Relaxed structures: In0.5Al0.1875Ga0.3125As/In0.125Al0.75Ga0.125As0.8125Sb0.1875 on InP(001)

Each layer is strained to the substrate's lattice, and an alloy is one quasirandom cell.

Bulk In0.125Al0.75Ga0.125As0.8125Sb0.1875, strained in its (001) plane (12 Al, 13 As, 2 Ga, 2 In and 3 Sb atoms), relaxed in r2SCAN+rVV10:
32
Lattice="8.3226 0 0 0 8.3226 0 0 0 11.4453" pbc="T T T"
Al 0.076 8.305 0.61
Ga 4.098 8.284 0.601
Al 0.003 4.18 0.707
Al 4.151 4.19 0.687
As 2.081 4.268 2.005
As 2.093 8.209 2.033
As 6.235 4.192 2.084
Sb 6.227 8.315 2.13
In 2.144 2.104 3.444
Ga 2.079 6.195 3.517
Al 6.152 2.215 3.55
Al 6.25 6.131 3.629
As 4.13 6.116 4.931
As 4.213 2.224 5.019
As 0.039 6.193 5.002
Sb 8.267 2.099 5.091
In 4.093 8.308 6.382
Al 4.147 4.192 6.488
Al 0.103 8.189 6.462
Al 0.017 4.266 6.568
As 2.1 4.18 7.909
As 6.225 4.192 7.914
As 2.016 8.307 7.991
Sb 6.318 8.304 7.995
Al 2.066 2.116 9.31
Al 2.081 6.21 9.326
Al 6.25 2.2 9.405
Al 6.234 6.131 9.421
As 4.125 2.11 10.731
As 0.017 6.198 10.727
As 4.137 6.203 10.704
As 0.031 2.126 10.753

A superlattice of the two layers (21 Al, 43 As, 10 Ga, 17 In and 5 Sb atoms), relaxed in r2SCAN:
96
Lattice="8.3226 0 0 0 8.3226 0 0 0 34.7226" pbc="T T T"
Ga 4.166 4.222 0.671
In 4.206 8.285 0.674
In 8.317 4.29 0.795
In 8.279 8.177 0.765
As 2.219 4.195 2.146
As 6.101 4.301 2.21
As 2.104 8.306 2.22
As 6.214 8.197 2.35
In 2.125 2.114 3.719
In 6.205 2.128 3.704
In 2.151 6.224 3.772
Al 6.183 6.206 3.751
As 8.218 6.134 5.124
As 0 2.187 5.227
As 4.169 2.076 5.345
As 4.281 6.244 5.29
Ga 8.29 4.193 6.622
In 8.287 8.292 6.633
Ga 4.192 4.178 6.652
Ga 4.2 8.303 6.668
As 2.076 4.266 7.939
As 6.245 4.166 8.044
As 2.184 8.221 8.05
As 6.141 0.006 8.158
In 2.114 2.119 9.448
Ga 6.207 2.122 9.448
Al 2.117 6.205 9.436
Al 6.213 6.214 9.444
As 0.002 6.241 10.71
As 8.212 2.078 10.829
As 4.169 6.126 10.835
As 4.272 2.189 10.95
In 8.275 4.194 12.335
In 4.196 8.286 12.344
In 8.282 8.285 12.34
Ga 4.212 4.194 12.366
As 2.171 4.155 13.722
As 2.076 0.007 13.845
As 6.154 4.263 13.888
As 6.241 8.219 13.96
In 2.09 6.198 15.333
In 2.105 2.125 15.355
In 6.221 2.092 15.391
Al 6.229 6.23 15.362
As 4.254 6.216 16.81
As 8.224 6.21 16.804
As 0.019 2.099 16.936
As 4.145 2.086 16.982
Al 8.287 4.196 18.239
Ga 4.115 8.249 18.206
Al 0.063 8.277 18.176
Al 4.196 4.214 18.252
As 2.076 4.298 19.5
As 2.085 8.179 19.582
As 6.245 4.198 19.667
Sb 6.24 8.306 19.721
In 2.134 2.117 20.934
Al 6.152 2.215 21.106
Ga 2.075 6.183 21.064
Al 6.255 6.126 21.201
As 4.191 2.225 22.535
As 4.125 6.11 22.471
As 0.044 6.186 22.546
Sb 8.279 2.099 22.614
In 4.089 8.311 23.9
Al 4.141 4.185 24.009
Al 0.109 8.19 23.979
Al 0.02 4.26 24.089
As 2.096 4.177 25.419
As 6.227 4.188 25.417
As 2.012 8.306 25.501
Sb 6.322 8.304 25.502
Al 2.058 2.115 26.802
Al 2.072 6.208 26.822
Al 6.253 2.202 26.901
Al 6.238 6.125 26.919
As 0.033 2.129 28.245
As 4.12 2.114 28.193
As 0.019 6.194 28.23
As 4.129 6.199 28.175
Al 0.075 8.312 29.54
Ga 4.093 8.291 29.488
Al 4.133 4.183 29.589
Al 0.015 4.173 29.652
As 2.11 8.227 30.931
Sb 6.202 0.001 31.017
As 2.099 4.249 30.958
As 6.209 4.187 30.965
In 2.189 2.079 32.409
Al 6.112 2.222 32.427
Ga 2.109 6.228 32.41
Al 6.222 6.128 32.484
As 4.152 6.149 33.849
As 0.017 6.217 33.761
Sb 8.224 2.086 33.918
As 4.258 2.195 33.998
